Relaxed structures: R-3m CdCN2(01-12) on I4/mmm Ba4As2O(001)

4 cells of CdCN2(01-12) on 3 of Ba4As2O(001), with [2-1-10] along [1-10]; the film is strained by +3.3% and +2.8% in the plane and −2.6% along its normal. The learned potential PET-MAD placed the film on the substrate, for up to three pairs of terminations. DFT then relaxed up to 6 Å on each side of the interface, with the rest of the substrate held and the rest of the film rigid, and the same atoms of each slab alone.

The interface (18 As, 36 Ba, 28 C, 28 Cd, 56 N and 9 O atoms), relaxed in r2SCAN+rVV10:
175
Lattice="5.1361 5.1361 0 -10.2722 5.1361 0 0 0 56" pbc="T T F"
Ba 0.001 0.014 6.823
Ba -5.135 5.15 6.823
Ba 0.001 5.15 6.823
As -2.571 2.566 7.556
As 2.565 2.566 7.556
As -2.571 7.702 7.556
O 0.003 0.004 9.387
O -5.133 5.14 9.387
O 0.003 5.14 9.387
Ba -5.139 2.574 9.803
Ba -0.003 2.574 9.803
Ba -7.707 5.139 9.799
Ba -2.571 5.139 9.799
Ba 2.565 5.139 9.799
Ba -5.139 7.71 9.803
As -2.568 2.568 12.293
As 2.568 2.568 12.293
As -2.568 7.704 12.293
Ba 0 0 12.972
Ba -5.136 5.136 12.972
Ba 0 5.136 12.972
Ba -2.568 2.568 15.553
Ba 2.568 2.568 15.553
Ba -2.568 7.704 15.553
As 0 0 16.232
As -5.136 5.136 16.232
As 0 5.136 16.232
Ba -5.136 2.568 18.573
O -2.568 2.568 18.573
Ba 0 2.568 18.573
O 2.568 2.568 18.573
Ba -7.704 5.136 18.573
Ba -2.568 5.136 18.573
Ba 2.568 5.136 18.573
Ba -5.136 7.704 18.573
O -2.568 7.704 18.573
As 0 0 20.914
As -5.136 5.136 20.914
As 0 5.136 20.914
Ba -2.568 2.568 21.593
Ba 2.568 2.568 21.593
Ba -2.568 7.704 21.593
Ba 0 0 24.174
Ba -5.136 5.136 24.174
Ba 0 5.136 24.174
As -2.568 2.568 24.853
As 2.568 2.568 24.853
As -2.568 7.704 24.853
O -5.155 5.154 26.773
Ba 0.038 2.572 27.061
Ba 2.564 5.1 27.063
Ba -7.66 5.108 27.231
O -0.035 5.171 27.226
Ba -5.119 7.658 27.228
O -5.102 10.238 27.184
Ba -5.145 2.613 27.264
Ba -2.612 5.151 27.263
As -2.372 2.376 29.223
As 2.4 2.738 29.573
As -2.558 7.695 29.696
Ba -5.085 10.221 30.1
Ba -0.001 5.133 30.189
Ba -5.835 5.835 31.164
Cd -3.34 3.335 31.286
N -1.919 4.717 32.367
N -8.749 5.82 32.399
N 0.416 7.047 32.367
N -5.817 8.753 32.4
Cd 2.061 3.078 32.476
Cd -2.043 7.177 32.462
C -1.144 3.86 32.784
C 1.277 6.277 32.784
C -7.942 5.023 32.881
C -5.022 7.944 32.881
N -0.331 2.988 33.105
N 2.154 5.469 33.106
Cd -0.687 0.693 33.193
N -7.009 4.296 33.205
N -4.297 7.008 33.205
N 2.172 2.962 34.884
N -1.693 6.824 34.946
N -4.257 4.25 35.227
N -0.424 0.42 35.346
Cd -6.551 4.034 35.443
C -0.887 6.025 35.402
Cd -4.033 6.548 35.442
C -7.301 7.301 35.396
Cd -0.193 2.866 35.507
C -3.422 3.421 35.526
Cd 2.281 5.341 35.505
C -4.707 9.84 35.621
N -2.562 2.571 35.842
N -0.068 5.215 35.866
N -6.503 6.507 35.887
N -3.866 9.001 35.915
N -0.065 2.572 37.733
N -6.485 3.856 37.733
N 2.503 5.14 37.733
N -3.917 6.424 37.733
C 0.787 1.825 38.209
Cd -2.425 2.48 38.211
C -5.633 3.109 38.209
C 3.355 4.393 38.209
Cd 0.143 5.048 38.211
C -3.065 5.677 38.209
Cd -6.277 6.332 38.211
Cd -3.709 8.9 38.211
N -2.213 4.926 38.683
N -8.633 6.21 38.683
N 0.355 7.494 38.683
N -6.065 8.778 38.683
N -2.214 2.153 40.481
N 0.354 4.721 40.481
N -6.066 6.005 40.481
N -3.498 8.573 40.481
C -1.362 1.406 40.957
C 1.206 3.974 40.957
Cd -2.005 4.629 40.959
C -5.214 5.258 40.957
Cd -8.426 5.913 40.959
Cd 0.563 7.197 40.959
C -2.646 7.826 40.957
Cd -5.858 8.481 40.959
N -0.51 0.655 41.432
N 2.058 3.223 41.432
N -4.362 4.507 41.432
N -1.794 7.075 41.432
N -1.794 4.302 43.229
N -8.214 5.586 43.229
N 0.774 6.87 43.229
N -5.646 8.154 43.229
Cd -0.302 0.357 43.707
Cd 2.266 2.926 43.707
C -0.943 3.554 43.705
Cd -4.154 4.21 43.707
C -7.363 4.838 43.705
C 1.625 6.122 43.705
Cd -1.586 6.778 43.707
C -4.795 7.407 43.705
N -0.09 2.803 44.18
N -6.511 4.087 44.18
N 2.478 5.372 44.18
N -3.943 6.655 44.18
N -0.124 0.207 46.037
N 2.444 2.775 46.037
N -3.976 4.059 46.037
N -1.408 6.627 46.037
C -3.136 3.229 46.383
C -0.568 5.798 46.383
C -6.988 7.082 46.383
C -4.42 9.65 46.383
Cd 0.074 2.585 46.474
Cd -6.347 3.869 46.474
Cd 2.642 5.153 46.474
Cd -3.778 6.437 46.474
N -2.298 2.403 46.729
N 0.27 4.971 46.729
N -6.15 6.255 46.729
N -3.582 8.823 46.729
N 0.147 2.51 48.88
N -6.273 3.794 48.88
N 2.715 5.078 48.88
N -3.705 6.362 48.88
C 1.012 1.649 49.139
Cd -2.249 2.348 49.058
C -5.408 2.933 49.139
C 3.58 4.217 49.139
Cd 0.319 4.916 49.058
C -2.84 5.501 49.139
Cd -6.101 6.2 49.058
Cd -3.533 8.768 49.058
N -1.991 4.656 49.364
N -8.411 5.94 49.364
N 0.577 7.224 49.364
N -5.843 8.508 49.364

The strained slab of R-3m CdCN2(01-12) alone (28 C, 28 Cd and 56 N atoms), relaxed in r2SCAN+rVV10:
112
Lattice="5.1361 5.1361 0 -10.2722 5.1361 0 0 0 30.24" pbc="T T F"
N -1.59 4.146 6.709
N -8.01 5.43 6.709
N 0.978 6.714 6.709
N -5.442 7.998 6.709
C -0.743 3.3 6.944
C -7.163 4.583 6.944
C 1.825 5.868 6.944
C -4.595 7.152 6.944
Cd -0.042 0.031 7.031
Cd 2.526 2.6 7.03
Cd -3.895 3.884 7.031
Cd -1.327 6.452 7.031
N 0.119 2.438 7.213
N -6.301 3.722 7.213
N 2.687 5.006 7.213
N -3.733 6.29 7.213
N -3.842 3.825 9.334
N -1.274 6.393 9.334
N -7.694 7.677 9.334
N -5.126 10.245 9.334
Cd 0.204 2.355 9.61
Cd -6.216 3.639 9.61
Cd 2.772 4.923 9.61
Cd -3.649 6.207 9.61
C -3.008 2.995 9.686
C -0.44 5.563 9.686
C -6.86 6.846 9.686
C -4.292 9.415 9.686
N -2.17 2.162 10.036
N 0.398 4.73 10.036
N -6.022 6.014 10.036
N -3.454 8.582 10.036
N 0.36 2.135 11.892
N -6.06 3.419 11.892
N 2.928 4.703 11.892
N -3.492 5.987 11.892
C 1.212 1.388 12.368
Cd -2 2.043 12.37
C -5.209 2.672 12.368
C 3.78 3.956 12.368
Cd 0.568 4.611 12.37
C -2.64 5.24 12.368
Cd -5.852 5.895 12.37
Cd -3.284 8.463 12.37
N -1.788 4.489 12.843
N -8.209 5.773 12.843
N 0.78 7.057 12.843
N -5.641 8.341 12.843
N -1.789 1.716 14.641
N 0.779 4.284 14.641
N -5.641 5.568 14.641
N -3.073 8.136 14.641
C -0.937 0.969 15.117
C 1.631 3.537 15.117
Cd -1.581 4.192 15.119
C -4.789 4.821 15.117
Cd -8.001 5.476 15.119
Cd 0.987 6.76 15.119
C -2.221 7.389 15.117
Cd -5.433 8.044 15.119
N -0.085 0.218 15.591
N 2.483 2.786 15.591
N -3.937 4.07 15.591
N -1.369 6.638 15.591
N -1.37 3.865 17.389
N -7.79 5.149 17.389
N 1.198 6.433 17.389
N -5.222 7.716 17.389
C -0.518 3.117 17.865
Cd -3.73 3.772 17.867
C -6.938 4.401 17.865
C 2.05 5.685 17.865
Cd -1.161 6.34 17.867
C -4.37 6.969 17.865
Cd -7.582 7.625 17.867
Cd -5.014 10.193 17.867
N 0.334 2.366 18.34
N -6.086 3.65 18.34
N 2.902 4.934 18.34
N -3.518 6.218 18.34
N -3.552 3.622 20.197
N -0.983 6.19 20.197
N -7.404 7.474 20.197
N -4.836 10.042 20.197
C -2.711 2.792 20.543
C -0.143 5.361 20.543
C -6.563 6.644 20.543
C -3.995 9.213 20.543
Cd 0.498 2.148 20.634
Cd -5.922 3.432 20.634
Cd 3.066 4.716 20.634
Cd -3.354 6 20.634
N -1.873 1.966 20.889
N 0.695 4.534 20.889
N -5.725 5.818 20.889
N -3.157 8.386 20.889
N 0.572 2.073 23.04
N -5.848 3.357 23.04
N 3.14 4.641 23.04
N -3.28 5.925 23.04
Cd -1.825 1.911 23.218
Cd 0.743 4.479 23.218
Cd -5.677 5.763 23.218
Cd -3.109 8.331 23.218
C -4.983 2.496 23.299
C -2.415 5.064 23.299
C -8.835 6.348 23.299
C -6.267 8.916 23.299
N -1.566 4.219 23.524
N -7.986 5.503 23.524
N 1.002 6.787 23.524
N -5.418 8.071 23.524
